Relaxed structures: SnO on BiOI

In the stack, the two sheets are strained by up to about 3% to share a cell.

The stack (Bi16I16O34Sn18), relaxed in r2SCAN+rVV10:
84
Lattice="11.2744 0 0 0 11.2744 0 0 0 26.5047" pbc="T T F"
I 1.409 1.409 6.999
I 7.047 1.409 6.999
I 4.228 4.228 6.999
I 9.866 4.228 6.999
I 1.409 7.046 6.999
I 7.047 7.046 6.999
I 4.228 9.864 6.998
I 9.866 9.864 6.999
Bi 4.229 1.408 8.855
Bi 9.865 1.408 8.855
Bi 1.411 4.227 8.855
Bi 7.046 4.227 8.855
Bi 4.229 7.047 8.855
Bi 9.865 7.047 8.854
Bi 1.411 9.865 8.855
Bi 7.046 9.865 8.855
O 0 0 10.08
O 2.817 0.001 10.075
O 5.639 0.001 10.074
O 8.458 -0.001 10.078
O 0 2.819 10.081
O 2.819 2.819 10.079
O 5.638 2.82 10.078
O 8.457 2.819 10.08
O 0 5.637 10.082
O 2.819 5.637 10.08
O 5.638 5.637 10.08
O 8.457 5.637 10.081
O 0 8.455 10.08
O 2.817 8.454 10.077
O 5.639 8.454 10.076
O 8.457 8.455 10.08
Bi 1.411 1.408 11.302
Bi 7.046 1.408 11.304
Bi 4.229 4.227 11.302
Bi 9.865 4.227 11.299
Bi 1.411 7.047 11.3
Bi 7.046 7.047 11.301
Bi 4.229 9.865 11.307
Bi 9.865 9.865 11.302
I 4.23 1.402 13.146
I 7.04 9.868 13.149
I 9.864 1.406 13.164
I 1.414 4.225 13.169
I 7.043 4.225 13.165
I 9.864 7.049 13.171
I 4.23 7.053 13.155
I 1.417 9.867 13.154
Sn 7.823 2.049 17.138
Sn 0.313 2.051 17.138
Sn 4.066 2.056 17.147
Sn 0.31 5.81 17.138
Sn 4.067 5.803 17.142
Sn 7.826 5.812 17.138
Sn 0.303 9.566 17.142
Sn 4.068 9.568 17.137
Sn 7.832 9.565 17.145
O 0.31 0.171 18.321
O 4.068 0.169 18.321
O 7.826 0.171 18.323
O 2.187 2.049 18.327
O 5.948 2.049 18.324
O 9.705 2.049 18.316
O 0.31 3.929 18.32
O 4.068 3.929 18.332
O 7.826 3.928 18.318
O 2.188 5.807 18.323
O 5.947 5.807 18.321
O 9.705 5.807 18.321
O 0.309 7.686 18.324
O 4.068 7.687 18.316
O 7.826 7.686 18.327
O 2.189 9.565 18.317
O 5.946 9.565 18.32
O 9.705 9.565 18.332
Sn 2.187 0.169 19.503
Sn 5.946 0.169 19.503
Sn 9.704 0.171 19.504
Sn 2.186 3.928 19.506
Sn 5.947 3.928 19.505
Sn 9.704 3.928 19.501
Sn 2.188 7.686 19.502
Sn 5.945 7.686 19.503
Sn 9.704 7.685 19.506
